Relaxed point defects in TaRu3 (Pm-3m)

Each is one defect in a periodic cell, named by the atoms that it adds and removes. Nearby atoms may have rearranged, and its site needn't be the most stable one. Unless it was free, the lattice is the bulk crystal's, which may come from another functional.

Cu in place of one Ta atom (CuRu36Ta11), relaxed in r2SCAN:
48
Lattice="3.8717 7.7433 3.8717 3.8717 3.8717 -7.7433 -7.7433 3.8717 3.8717" pbc="T T T"
Ru 3.869 5.761 -5.856
Ru 1.975 3.872 -5.846
Ru 1.936 1.936 -3.872
Ta 0.003 3.872 -3.875
Ru 1.945 5.8 -3.875
Ta 0.042 7.727 -3.883
Ta 3.889 7.743 -3.889
Ru 5.856 9.726 -3.869
Ru -1.986 7.736 -1.986
Ru 0.002 1.906 -1.894
Ru -1.936 3.872 -1.936
Ru 1.929 3.871 -1.926
Ru -0.001 5.814 -1.94
Ru 3.872 5.808 -1.936
Ru 1.949 7.743 -1.949
Ru -0.005 9.662 -1.942
Ru 3.875 9.687 -1.945
Ru 1.926 11.615 -1.929
Cu 0 0 0
Ru -1.894 1.906 0.002
Ta -3.875 3.872 0.003
Ta 0.004 3.929 0.004
Ru -1.94 5.814 -0.001
Ru 1.942 5.824 0.005
Ta -3.883 7.727 0.042
Ta 0 7.743 0
Ta 3.883 7.76 -0.042
Ru -1.942 9.662 -0.005
Ru 1.94 9.673 0.001
Ta -0.004 11.558 -0.004
Ru 1.894 13.581 -0.002
Ru -3.872 1.936 1.936
Ru -1.926 3.871 1.929
Ru 1.936 3.872 1.936
Ru -3.875 5.8 1.945
Ru 0.005 5.824 1.942
Ru -1.949 7.743 1.949
Ru 0.001 9.673 1.94
Ru -1.929 11.615 1.926
Ru -0.002 13.581 1.894
Ru -5.846 3.872 1.975
Ru 1.986 7.75 1.986
Ru -5.856 5.761 3.869
Ru -1.936 5.808 3.872
Ta -3.889 7.743 3.889
Ta -0.042 7.76 3.883
Ru -1.945 9.687 3.875
Ru -3.869 9.726 5.856

Cu in place of one Ru atom (CuRu35Ta12), relaxed in r2SCAN:
48
Lattice="3.8717 7.7433 3.8717 3.8717 3.8717 -7.7433 -7.7433 3.8717 3.8717" pbc="T T T"
Ru 1.953 3.892 -5.802
Ru -0.009 5.814 -5.8
Cu 3.877 5.811 -5.806
Ru 5.8 7.73 -5.809
Ta 0.005 3.886 -3.86
Ru -1.939 5.809 -3.868
Ru 1.952 5.808 -3.889
Ta 0.005 7.746 -3.87
Ru 5.813 9.682 -3.87
Ta 3.877 7.769 -3.841
Ru 0.004 5.832 -1.952
Ru 0.003 1.943 -1.937
Ru -1.933 3.869 -1.934
Ru 1.941 3.874 -1.934
Ru -3.868 5.805 -1.935
Ru 1.942 7.746 -1.932
Ru -1.942 7.761 -1.934
Ru 0.017 9.679 -1.94
Ru 3.895 9.706 -1.93
Ru 1.942 11.618 -1.934
Ru -1.917 1.943 0.02
Ta -3.864 3.871 0.004
Ta 0.005 3.903 -0.026
Ru -5.802 5.809 -0.002
Ru -1.931 5.811 0.002
Ru 1.94 5.813 0.007
Ta -3.864 7.718 0.029
Ta 3.877 7.747 0.001
Ta 0.003 7.75 -0.001
Ru -1.944 9.678 -0.015
Ru 1.95 9.681 -0.001
Ta 0.005 11.608 -0.001
Ru -5.804 3.875 1.935
Ru -1.919 3.858 1.938
Ru 0.006 5.817 1.939
Ru 1.94 7.748 1.935
Ru -1.929 7.751 1.937
Ru -3.865 9.678 1.942
Ru 0.005 9.682 1.938
Ru -1.929 11.616 1.941
Ru -3.866 5.788 1.955
Ru -5.813 5.812 3.892
Ru -1.923 5.812 3.872
Ta -3.867 7.735 3.864
Ta 0.006 7.756 3.875
Ru -1.94 9.683 3.876
Ru -3.884 9.66 5.805
Ta -3.865 11.595 7.717

Cd in place of one Ta atom (CdRu36Ta11), relaxed in r2SCAN:
48
Lattice="3.8717 7.7433 3.8717 3.8717 3.8717 -7.7433 -7.7433 3.8717 3.8717" pbc="T T T"
Ru 1.923 3.874 -5.789
Ru 0.006 5.811 -5.805
Ru 3.872 5.827 -5.786
Ta 0.009 3.875 -3.874
Ru -1.913 5.786 -3.869
Ru 1.946 5.812 -3.866
Ta 0.02 7.738 -3.873
Ta 3.888 7.747 -3.88
Ru 1.941 9.682 -3.87
Ru 5.794 9.666 -3.864
Ru 0.006 1.963 -1.952
Ru -1.931 3.875 -1.934
Ru 1.942 3.879 -1.933
Ru -3.866 5.786 -1.917
Ru 0.006 5.812 -1.931
Ru -1.917 7.748 -1.92
Ru 1.946 7.746 -1.939
Ru 0.01 9.674 -1.936
Ru 3.872 9.68 -1.938
Ru -1.931 11.617 -1.934
Ru 1.941 11.614 -1.935
Ru -1.949 1.962 0.003
Ta -3.87 3.875 0.006
Ta 0.009 3.896 0.006
Ru -5.802 5.81 0.002
Ru -1.928 5.813 0.002
Ru 1.943 5.818 -0.003
Ta -3.871 7.737 0.017
Ta 0.005 7.747 0.002
Ta 3.879 7.754 -0.013
Ru -1.933 9.674 0.006
Ru 1.939 9.68 0.001
Ta 0 11.596 -0.003
Ru -5.784 3.874 1.919
Ru -1.93 3.88 1.938
Ru -3.862 5.812 1.942
Ru 0.001 5.818 1.939
Ru -1.936 7.746 1.943
Ru 1.927 7.744 1.924
Ru -3.866 9.682 1.938
Ru 0.005 9.68 1.935
Ru -1.932 11.613 1.937
Cd -7.737 3.875 3.873
Ru -5.783 5.827 3.868
Ta -3.876 7.747 3.884
Ta -0.012 7.755 3.877
Ru -1.935 9.681 3.868
Ru -3.861 9.666 5.791

Cd in place of one Ru atom (CdRu35Ta12), relaxed in r2SCAN:
48
Lattice="3.8717 7.7433 3.8717 3.8717 3.8717 -7.7433 -7.7433 3.8717 3.8717" pbc="T T T"
Ru 0.019 5.806 -5.806
Cd 3.872 5.808 -5.808
Ta -0.005 3.88 -3.854
Ta 0 7.743 -3.872
Ru 1.937 9.686 -3.861
Ru 5.808 9.679 -3.872
Ru 1.913 5.807 -3.845
Ta 3.871 7.824 -3.777
Ru -0.001 5.835 -1.958
Ru 1.936 3.872 -1.936
Ru -3.872 5.819 -1.937
Ru -1.912 7.717 -1.937
Ru 1.927 7.754 -1.925
Ru -0.019 9.681 -1.938
Ru 3.886 9.709 -1.918
Ru 1.936 11.615 -1.936
Ru 5.786 11.587 -1.93
Ta -0.004 3.953 -0.086
Ta -3.868 3.87 -0.002
Ru -1.936 5.808 0
Ru 1.942 5.814 -0.008
Ta -0.003 7.745 0.002
Ta 3.872 7.743 0
Ru -1.914 9.678 0.03
Ru 1.945 9.678 0.001
Ru 5.801 9.672 0.008
Ta 0.003 11.611 -0.002
Ru 1.935 13.544 -0.011
Ta -3.868 7.662 0.086
Ru -1.959 3.898 1.937
Ru 0.001 5.796 1.937
Ru -1.923 7.74 1.943
Ru 1.922 7.735 1.924
Ru -3.864 9.678 1.931
Ru 0 9.679 1.936
Ru 3.864 9.68 1.941
Ru -1.922 11.623 1.947
Ru 1.923 11.618 1.928
Ru -3.87 5.78 1.958
Ru -5.785 5.808 3.845
Ru 1.914 9.68 3.841
Ta -3.867 7.735 3.854
Ta -0.003 7.747 3.874
Ru -1.945 9.68 3.87
Ru -5.786 7.772 5.802
Ru -3.886 9.649 5.789
Ru -1.927 11.604 5.796
Ta -3.871 11.535 7.649

Nb in place of one Ta atom (NbRu36Ta11), relaxed in r2SCAN:
48
Lattice="3.8717 7.7433 3.8717 3.8717 3.8717 -7.7433 -7.7433 3.8717 3.8717" pbc="T T T"
Ru 1.94 3.874 -5.805
Ru 0.006 5.811 -5.806
Ru 3.877 5.812 -5.804
Ta 0.006 3.875 -3.87
Ru -1.93 5.809 -3.87
Ru 1.942 5.809 -3.871
Nb -3.864 7.747 -3.869
Ta 0.006 7.746 -3.87
Ta 3.875 7.747 -3.867
Ru 5.812 9.682 -3.871
Ru 0.005 1.94 -1.935
Ru -1.93 3.875 -1.934
Ru 1.94 3.874 -1.934
Ru -3.867 5.809 -1.933
Ru 0.004 5.811 -1.935
Ru -1.929 7.746 -1.932
Ru 1.94 7.746 -1.933
Ru 0.004 9.681 -1.935
Ru 3.879 9.683 -1.934
Ru -1.931 11.618 -1.934
Ru 1.941 11.618 -1.933
Ru -1.932 1.939 0.002
Ta -3.866 3.875 0.001
Ta 0.005 3.875 0.002
Ru -5.802 5.81 0.003
Ru -1.932 5.811 0.001
Ru 1.942 5.811 0.003
Ta -3.867 7.746 0.003
Ta 0.006 7.746 0.003
Ta 3.876 7.746 0.001
Ru -1.932 9.682 0.001
Ru 1.942 9.682 0.002
Ta 0.005 11.617 0.002
Ru -5.801 3.874 1.936
Ru -1.93 3.874 1.937
Ru -3.867 5.809 1.938
Ru 0.007 5.81 1.938
Ru -1.93 7.746 1.937
Ru 1.94 7.747 1.937
Ru -3.866 9.682 1.937
Ru 0.006 9.682 1.939
Ru -1.93 11.618 1.938
Ru -5.801 5.812 3.874
Ru -1.931 5.811 3.874
Ta -3.865 7.747 3.872
Ta 0.004 7.746 3.873
Ru -1.931 9.683 3.875
Ru -3.867 9.681 5.808

Nb in place of one Ru atom (NbRu35Ta12), relaxed in r2SCAN:
48
Lattice="3.8717 7.7433 3.8717 3.8717 3.8717 -7.7433 -7.7433 3.8717 3.8717" pbc="T T T"
Ru 1.982 3.854 -5.801
Ru 0.056 5.807 -5.797
Nb 3.872 5.808 -5.808
Ta 0.02 3.884 -3.858
Ta 0 7.743 -3.872
Ru 1.924 9.692 -3.852
Ru 5.808 9.679 -3.872
Ru 1.97 5.818 -3.842
Ta 3.868 7.866 -3.725
Ru -0.005 5.832 -1.956
Ru 1.936 3.872 -1.936
Ru -3.873 5.815 -1.937
Ru -1.973 7.723 -1.949
Ru 1.915 7.767 -1.919
Ru -0.056 9.68 -1.946
Ru 3.887 9.71 -1.907
Ru 1.936 11.615 -1.936
Ta -0.012 3.986 -0.13
Ta -3.838 3.858 0.004
Ru -5.81 5.796 0.012
Ru -1.936 5.808 0
Ru 1.938 5.819 -0.012
Ta 3.872 7.743 0
Ta -0.033 7.757 -0.004
Ru -1.965 9.685 0.033
Ru 1.936 9.689 -0.005
Ta -0.019 11.606 -0.016
Ru 1.948 13.538 -0.02
Ta -3.86 7.629 0.13
Ru -1.898 3.892 1.949
Ru 1.89 3.89 1.929
Ru 0.001 5.8 1.937
Ru 1.908 7.739 1.915
Ru -3.858 9.68 1.94
Ru 0 9.679 1.936
Ru 3.858 9.678 1.932
Ru 1.915 11.618 1.909
Ru -3.867 5.783 1.956
Ru -1.915 7.741 1.963
Ru -1.908 11.619 1.957
Ru -5.842 5.797 3.842
Ru 1.965 9.674 3.838
Ta -3.891 7.731 3.858
Ta 0.019 7.752 3.888
Ru -1.936 9.67 3.877
Ru -3.887 9.649 5.779
Ru -1.915 11.591 5.791
Ta -3.868 11.493 7.597

Ag in place of one Ta atom (AgRu36Ta11), relaxed in r2SCAN:
48
Lattice="3.8717 7.7433 3.8717 3.8717 3.8717 -7.7433 -7.7433 3.8717 3.8717" pbc="T T T"
Ru 1.939 3.872 -5.811
Ru 3.866 5.802 -5.813
Ru 1.936 1.936 -3.872
Ta 0.002 3.872 -3.874
Ru 1.941 5.802 -3.871
Ta 0.035 7.731 -3.879
Ta 3.879 7.743 -3.879
Ru 5.813 9.685 -3.866
Ru 0.001 1.938 -1.93
Ru -1.936 3.872 -1.936
Ru 1.931 3.871 -1.931
Ru -0.002 5.811 -1.938
Ru 3.872 5.808 -1.936
Ru -1.943 7.741 -1.943
Ru 1.942 7.743 -1.942
Ru -0.002 9.669 -1.942
Ru 3.871 9.684 -1.941
Ru 1.931 11.616 -1.931
Ag 0 0 0
Ru -1.93 1.938 0.001
Ta -3.874 3.872 0.002
Ta 0.005 3.918 0.005
Ru -1.938 5.811 -0.002
Ru 1.942 5.818 0.002
Ta -3.879 7.731 0.035
Ta 0 7.743 0
Ta 3.879 7.755 -0.035
Ru -1.942 9.669 -0.002
Ru 1.938 9.676 0.002
Ta -0.005 11.569 -0.005
Ru 1.93 13.548 -0.001
Ru -3.872 1.936 1.936
Ru -5.811 3.872 1.939
Ru -1.931 3.871 1.931
Ru 1.936 3.872 1.936
Ru -3.871 5.802 1.941
Ru 0.002 5.818 1.942
Ru -1.942 7.743 1.942
Ru 1.943 7.746 1.943
Ru 0.002 9.676 1.938
Ru -1.931 11.616 1.931
Ru -0.001 13.548 1.93
Ru -5.813 5.802 3.866
Ru -1.936 5.808 3.872
Ta -3.879 7.743 3.879
Ta -0.035 7.755 3.879
Ru -1.941 9.684 3.871
Ru -3.866 9.685 5.813

Ag in place of one Ru atom (AgRu35Ta12), relaxed in r2SCAN:
48
Lattice="3.8717 7.7433 3.8717 3.8717 3.8717 -7.7433 -7.7433 3.8717 3.8717" pbc="T T T"
Ru 0.002 5.807 -5.806
Ag 3.872 5.808 -5.808
Ta -0.005 3.88 -3.856
Ru 1.917 5.806 -3.858
Ta 0 7.743 -3.872
Ru 1.938 9.682 -3.867
Ru 5.808 9.679 -3.872
Ta 3.871 7.798 -3.807
Ru -0.001 5.829 -1.952
Ru -0.005 1.937 -1.93
Ru 1.936 3.872 -1.936
Ru -3.873 5.817 -1.937
Ru -1.917 7.729 -1.936
Ru 1.931 7.748 -1.929
Ru -0.002 9.679 -1.938
Ru 3.883 9.702 -1.924
Ru 1.936 11.615 -1.936
Ru 5.789 11.6 -1.931
Ta -0.003 3.927 -0.06
Ru -1.936 5.808 0
Ru 1.941 5.81 -0.005
Ta 0 7.744 0.002
Ta 3.872 7.743 0
Ru -1.917 9.678 0.017
Ru 1.945 9.678 0.002
Ru 5.802 9.676 0.005
Ta 0.004 11.612 -0.002
Ru 1.933 13.548 -0.004
Ta -3.869 7.688 0.06
Ru -1.955 3.886 1.936
Ru 0.001 5.798 1.937
Ru -1.927 7.741 1.939
Ru 1.927 7.737 1.929
Ru -3.867 9.678 1.93
Ru 0 9.679 1.936
Ru -1.927 11.621 1.942
Ru 1.927 11.617 1.933
Ru -3.871 5.786 1.952
Ru -5.788 5.809 3.858
Ta -3.866 7.735 3.856
Ta -0.004 7.746 3.873
Ru -1.945 9.681 3.87
Ru 1.917 9.681 3.855
Ta 0 11.614 3.87
Ru -5.789 7.758 5.803
Ru -3.883 9.656 5.796
Ru -1.931 11.61 5.8
Ta -3.871 11.561 7.678

Mo in place of one Ta atom (MoRu36Ta11), relaxed in r2SCAN:
48
Lattice="3.8717 7.7433 3.8717 3.8717 3.8717 -7.7433 -7.7433 3.8717 3.8717" pbc="T T T"
Ru 1.963 3.874 -5.827
Ru 0.005 5.81 -5.806
Ru 3.879 5.788 -5.829
Ta 0.005 3.875 -3.87
Ru -1.953 5.83 -3.87
Ru 1.946 5.804 -3.874
Mo -3.866 7.747 -3.87
Ta 0.02 7.741 -3.874
Ta 3.876 7.746 -3.868
Ru 1.941 9.682 -3.87
Ru 5.837 9.705 -3.872
Ru -3.867 5.83 -1.957
Ru -1.954 7.746 -1.957
Ru 0.006 1.92 -1.912
Ru -1.931 3.875 -1.934
Ru 1.935 3.873 -1.93
Ru 0.003 5.814 -1.94
Ru 1.943 7.746 -1.936
Ru 0 9.676 -1.939
Ru 3.881 9.688 -1.938
Ru -1.931 11.618 -1.934
Ru 1.937 11.619 -1.928
Ru -1.908 1.919 0.002
Ta -3.866 3.875 0.002
Ta 0.005 3.894 0.002
Ru -5.802 5.81 0.002
Ru -1.937 5.813 0
Ru 1.946 5.817 0.007
Ta -3.87 7.741 0.016
Ta 0.005 7.746 0.002
Ta 3.88 7.751 -0.012
Ru -1.936 9.676 -0.004
Ru 1.947 9.679 0.004
Ta 0.005 11.597 0.001
Ru -1.926 3.873 1.932
Ru -3.871 5.804 1.943
Ru 0.011 5.816 1.943
Ru -1.933 7.746 1.94
Ru -3.867 9.682 1.938
Ru 0.007 9.679 1.944
Ru -1.925 11.62 1.933
Ru -5.823 3.875 1.959
Ru 1.965 7.748 1.962
Ru -5.826 5.788 3.875
Ta -3.866 7.746 3.873
Ta -0.009 7.751 3.877
Ru -1.935 9.688 3.878
Ru -3.869 9.705 5.834

Mo in place of one Ru atom (MoRu35Ta12), relaxed in r2SCAN:
48
Lattice="3.8717 7.7433 3.8717 3.8717 3.8717 -7.7433 -7.7433 3.8717 3.8717" pbc="T T T"
Ru 1.995 3.875 -5.803
Ru 0.044 5.811 -5.798
Mo 3.889 5.813 -5.807
Ta 0.027 3.885 -3.865
Ru 1.979 5.818 -3.859
Ta 0.005 7.748 -3.869
Ru 1.934 9.691 -3.857
Ru 5.812 9.681 -3.87
Ta 3.871 7.835 -3.758
Ru 1.941 3.874 -1.934
Ru -3.871 5.808 -1.936
Ru 0.005 5.826 -1.947
Ru -1.974 7.738 -1.946
Ru 1.924 7.76 -1.921
Ru -0.034 9.682 -1.94
Ru 3.89 9.702 -1.915
Ru 1.942 11.617 -1.934
Ta -0.007 3.957 -0.093
Ru -1.889 1.934 -0.012
Ta -3.832 3.86 0.009
Ru -5.799 5.802 0.005
Ru -1.932 5.811 0.001
Ru 1.938 5.818 0
Ta 3.878 7.746 0.002
Ta -0.029 7.76 -0.004
Ru -1.973 9.686 0.018
Ru 1.941 9.688 -0.006
Ta -0.014 11.608 -0.016
Ru 1.949 13.545 -0.009
Ta -3.859 7.667 0.096
Ru -5.787 3.862 1.925
Ru 1.886 3.878 1.934
Ru -3.861 5.796 1.95
Ru 0.004 5.812 1.94
Ru 1.92 7.748 1.924
Ru -3.861 9.682 1.95
Ru 0.007 9.682 1.937
Ru 3.868 9.682 1.927
Ru 1.928 11.616 1.916
Ru -1.886 3.878 1.951
Ru -1.918 7.75 1.958
Ru -1.91 11.615 1.951
Ru -5.841 5.803 3.858
Ta -3.888 7.734 3.87
Ta 0.026 7.757 3.89
Ru -1.93 9.675 3.881
Ru -3.877 9.662 5.79
Ta -3.863 11.527 7.634
